Relaxed structures from a DFT study of chd adsorbed on Ni(111)

They can include metastable forms and reference structures, such as a clean host or a free molecule. Learned potentials proposed many of the starting structures, and made any amorphous part.

A slab (C6H8Ni64, net moment 38.4 μB), relaxed in rev-vdW-DF2 with the first 32 atoms held:
78
Lattice="9.8909 0 0 -4.9455 8.5658 0 0 0 22.5" pbc="T T F"
Ni 0 0 6
Ni 2.473 0 6
Ni 4.946 0 6
Ni 7.418 0 6
Ni -1.236 2.141 6
Ni 1.236 2.141 6
Ni 3.709 2.141 6
Ni 6.182 2.141 6
Ni -2.473 4.283 6
Ni 0 4.283 6
Ni 2.473 4.283 6
Ni 4.946 4.283 6
Ni -3.709 6.424 6
Ni -1.236 6.424 6
Ni 1.236 6.424 6
Ni 3.709 6.424 6
Ni 0 1.428 8.019
Ni 2.473 1.428 8.019
Ni 4.946 1.428 8.019
Ni 7.418 1.428 8.019
Ni -1.236 3.569 8.019
Ni 1.236 3.569 8.019
Ni 3.709 3.569 8.019
Ni 6.182 3.569 8.019
Ni -2.473 5.71 8.019
Ni 0 5.71 8.019
Ni 2.473 5.71 8.019
Ni 4.946 5.71 8.019
Ni -3.709 7.852 8.019
Ni -1.236 7.852 8.019
Ni 1.236 7.852 8.019
Ni 3.709 7.852 8.019
Ni 1.232 0.707 10.026
Ni 3.713 0.712 10.015
Ni 6.198 0.698 10.034
Ni 8.646 0.696 10.044
Ni 7.425 2.845 10.024
Ni 0.005 2.852 10.027
Ni 2.474 2.863 10.027
Ni 4.948 2.854 10.027
Ni -1.228 4.995 10.022
Ni 6.188 4.99 10.018
Ni -2.464 7.138 10.018
Ni 0.019 7.132 10.029
Ni 4.938 7.127 10.041
Ni 1.245 5.014 10.054
Ni 3.713 5.011 10.057
Ni 2.487 7.121 10.075
Ni 0.027 0.004 12.013
Ni 2.474 0 12.021
Ni 4.912 0.019 11.991
Ni -1.231 2.139 12.021
Ni 1.235 2.131 12.022
Ni 3.713 2.131 12.016
Ni 6.19 2.14 12.015
Ni -2.455 4.268 12.023
Ni -0.003 4.273 12.017
Ni 2.475 4.255 12.025
Ni 4.983 4.257 12.019
Ni -3.66 6.412 11.996
Ni -1.243 6.416 12.013
Ni 2.454 8.545 12.113
Ni 1.181 6.446 12.166
Ni 3.777 6.383 12.205
H 2.544 4.03 13.922
C 2.337 7.748 14.006
C 1.207 6.831 14.124
C 3.674 7.19 14.106
C 3.874 5.781 14.179
H 7.146 0.234 14.313
H 4.507 7.87 14.322
H 4.886 5.45 14.433
H 0.261 7.332 14.374
C 2.757 4.867 14.651
H 0.602 4.904 14.917
C 1.455 5.597 14.979
H 3.116 4.309 15.535
H 1.506 5.949 16.03

A slab (C6H8Ni64, net moment 38.4 μB), relaxed in rev-vdW-DF2 with the first 32 atoms held:
78
Lattice="9.8909 0 0 -4.9455 8.5658 0 0 0 22.5" pbc="T T F"
Ni 0 0 6
Ni 2.473 0 6
Ni 4.946 0 6
Ni 7.418 0 6
Ni -1.236 2.141 6
Ni 1.236 2.141 6
Ni 3.709 2.141 6
Ni 6.182 2.141 6
Ni -2.473 4.283 6
Ni 0 4.283 6
Ni 2.473 4.283 6
Ni 4.946 4.283 6
Ni -3.709 6.424 6
Ni -1.236 6.424 6
Ni 1.236 6.424 6
Ni 3.709 6.424 6
Ni 0 1.428 8.019
Ni 2.473 1.428 8.019
Ni 4.946 1.428 8.019
Ni 7.418 1.428 8.019
Ni -1.236 3.569 8.019
Ni 1.236 3.569 8.019
Ni 3.709 3.569 8.019
Ni 6.182 3.569 8.019
Ni -2.473 5.71 8.019
Ni 0 5.71 8.019
Ni 2.473 5.71 8.019
Ni 4.946 5.71 8.019
Ni -3.709 7.852 8.019
Ni -1.236 7.852 8.019
Ni 1.236 7.852 8.019
Ni 3.709 7.852 8.019
Ni 1.248 0.717 10.025
Ni 3.714 0.728 10.046
Ni 6.183 0.713 10.02
Ni 8.661 0.713 10.025
Ni 0.014 2.852 10.028
Ni 7.414 2.853 10.026
Ni -1.235 4.99 10.022
Ni 1.257 4.981 10.045
Ni 3.708 4.989 10.035
Ni 6.167 4.981 10.044
Ni -2.468 7.134 10.024
Ni 0.001 7.128 10.018
Ni 2.472 7.136 10.017
Ni 4.953 7.133 10.017
Ni 2.497 2.858 10.091
Ni 4.933 2.851 10.06
Ni 7.425 0.001 12.021
Ni 1.212 2.136 12.025
Ni 6.212 2.124 12.015
Ni 8.651 2.139 12.02
Ni -2.469 4.279 12.019
Ni -0.005 4.286 12.016
Ni -3.704 6.425 12.015
Ni -1.237 6.409 12.024
Ni 1.228 6.432 12.016
Ni 3.717 6.464 11.987
Ni -2.47 8.533 12.012
Ni 0.022 8.524 11.999
Ni 4.943 8.561 12.015
Ni 4.917 4.287 12.107
Ni 3.724 2.068 12.211
Ni 2.463 4.347 12.172
H 1.099 1.9 13.917
C 4.151 4.02 14.007
C 4.376 2.589 14.107
C 2.782 4.505 14.135
C 3.282 1.681 14.187
H 5.393 2.235 14.318
H 4.98 4.69 14.297
H 3.531 0.646 14.443
H 2.717 5.573 14.388
C 1.918 2.156 14.652
H 0.823 4.011 14.923
C 1.86 3.647 14.985
H 1.622 1.555 15.532
H 2.184 3.784 16.037

A slab (C6H8Ni64, net moment 38.4 μB), relaxed in rev-vdW-DF2 with the first 32 atoms held:
78
Lattice="9.8909 0 0 -4.9455 8.5658 0 0 0 22.5" pbc="T T F"
Ni 0 0 6
Ni 2.473 0 6
Ni 4.946 0 6
Ni 7.418 0 6
Ni -1.236 2.141 6
Ni 1.236 2.141 6
Ni 3.709 2.141 6
Ni 6.182 2.141 6
Ni -2.473 4.283 6
Ni 0 4.283 6
Ni 2.473 4.283 6
Ni 4.946 4.283 6
Ni -3.709 6.424 6
Ni -1.236 6.424 6
Ni 1.236 6.424 6
Ni 3.709 6.424 6
Ni 0 1.428 8.019
Ni 2.473 1.428 8.019
Ni 4.946 1.428 8.019
Ni 7.418 1.428 8.019
Ni -1.236 3.569 8.019
Ni 1.236 3.569 8.019
Ni 3.709 3.569 8.019
Ni 6.182 3.569 8.019
Ni -2.473 5.71 8.019
Ni 0 5.71 8.019
Ni 2.473 5.71 8.019
Ni 4.946 5.71 8.019
Ni -3.709 7.852 8.019
Ni -1.236 7.852 8.019
Ni 1.236 7.852 8.019
Ni 3.709 7.852 8.019
Ni 1.244 0.709 10.017
Ni 3.714 0.71 10.023
Ni 6.183 0.704 10.018
Ni 8.654 0.712 10.017
Ni 0.007 2.854 10.025
Ni 2.485 2.858 10.025
Ni 4.951 2.87 10.046
Ni 7.419 2.855 10.02
Ni -1.24 4.995 10.026
Ni 1.25 4.993 10.028
Ni -2.488 7.122 10.044
Ni 0.002 7.131 10.022
Ni 2.493 7.123 10.045
Ni 4.945 7.13 10.034
Ni 3.734 5 10.091
Ni 6.17 4.992 10.06
Ni 0.008 0.041 11.986
Ni 2.478 0.001 12.014
Ni 7.41 0.008 12.015
Ni -1.229 2.143 12.021
Ni 1.235 2.137 12.015
Ni 3.712 2.109 12.011
Ni 6.204 2.099 11.999
Ni -2.442 4.266 12.016
Ni -0.003 4.28 12.021
Ni 2.45 4.277 12.025
Ni -1.232 6.421 12.019
Ni 1.232 6.428 12.016
Ni -0.001 8.55 12.024
Ni 6.153 6.43 12.107
Ni 4.963 4.21 12.211
Ni 3.699 6.488 12.173
H 2.354 4.03 13.922
C 5.391 6.173 14.008
C 5.626 4.743 14.105
C 4.018 6.648 14.136
C 4.538 3.827 14.188
H 6.645 4.396 14.314
H -3.677 6.848 14.3
H 4.796 2.795 14.445
H 3.944 7.715 14.388
C 3.171 4.292 14.656
H 2.063 6.14 14.927
C 3.103 5.782 14.987
H 2.882 3.69 15.537
H 3.429 5.922 16.039

A slab (C6H8Ni64, net moment 38.4 μB), relaxed in rev-vdW-DF2 with the first 32 atoms held:
78
Lattice="9.8909 0 0 -4.9455 8.5658 0 0 0 22.5" pbc="T T F"
Ni 0 0 6
Ni 2.473 0 6
Ni 4.946 0 6
Ni 7.418 0 6
Ni -1.236 2.141 6
Ni 1.236 2.141 6
Ni 3.709 2.141 6
Ni 6.182 2.141 6
Ni -2.473 4.283 6
Ni 0 4.283 6
Ni 2.473 4.283 6
Ni 4.946 4.283 6
Ni -3.709 6.424 6
Ni -1.236 6.424 6
Ni 1.236 6.424 6
Ni 3.709 6.424 6
Ni 0 1.428 8.019
Ni 2.473 1.428 8.019
Ni 4.946 1.428 8.019
Ni 7.418 1.428 8.019
Ni -1.236 3.569 8.019
Ni 1.236 3.569 8.019
Ni 3.709 3.569 8.019
Ni 6.182 3.569 8.019
Ni -2.473 5.71 8.019
Ni 0 5.71 8.019
Ni 2.473 5.71 8.019
Ni 4.946 5.71 8.019
Ni -3.709 7.852 8.019
Ni -1.236 7.852 8.019
Ni 1.236 7.852 8.019
Ni 3.709 7.852 8.019
Ni 1.222 0.698 10.044
Ni 3.71 0.707 10.022
Ni 6.202 0.699 10.045
Ni 8.655 0.706 10.034
Ni 4.947 2.845 10.018
Ni 0.008 2.85 10.017
Ni 2.477 2.851 10.024
Ni 7.418 2.853 10.017
Ni -1.23 4.996 10.025
Ni 1.249 5 10.026
Ni 3.714 5.011 10.046
Ni 6.183 4.996 10.02
Ni -2.477 7.136 10.026
Ni 0.014 7.135 10.028
Ni 2.497 7.141 10.091
Ni 4.933 7.133 10.06
Ni 4.941 0.004 12.015
Ni 1.242 2.142 12.015
Ni 3.708 2.126 12.024
Ni 6.174 2.15 12.015
Ni -1.228 2.181 11.987
Ni 2.476 4.25 12.013
Ni 4.968 4.241 11.999
Ni -2.465 4.284 12.021
Ni -0.002 4.278 12.015
Ni -3.678 6.407 12.015
Ni -1.24 6.422 12.02
Ni 1.212 6.42 12.026
Ni -2.468 8.562 12.019
Ni 9.863 0.003 12.108
Ni 7.41 0.065 12.171
Ni 3.724 6.351 12.211
H 1.094 6.204 13.919
C 4.169 8.296 14.009
C 7.749 0.227 14.132
C 4.38 6.863 14.109
C 3.276 5.965 14.186
H 0.056 0.391 14.305
H 5.393 6.499 14.318
H 7.693 1.296 14.382
H 3.515 4.927 14.442
C 1.918 6.452 14.652
H 0.84 8.318 14.925
C 1.874 7.944 14.984
H 1.617 5.855 15.533
H 2.202 8.077 16.035
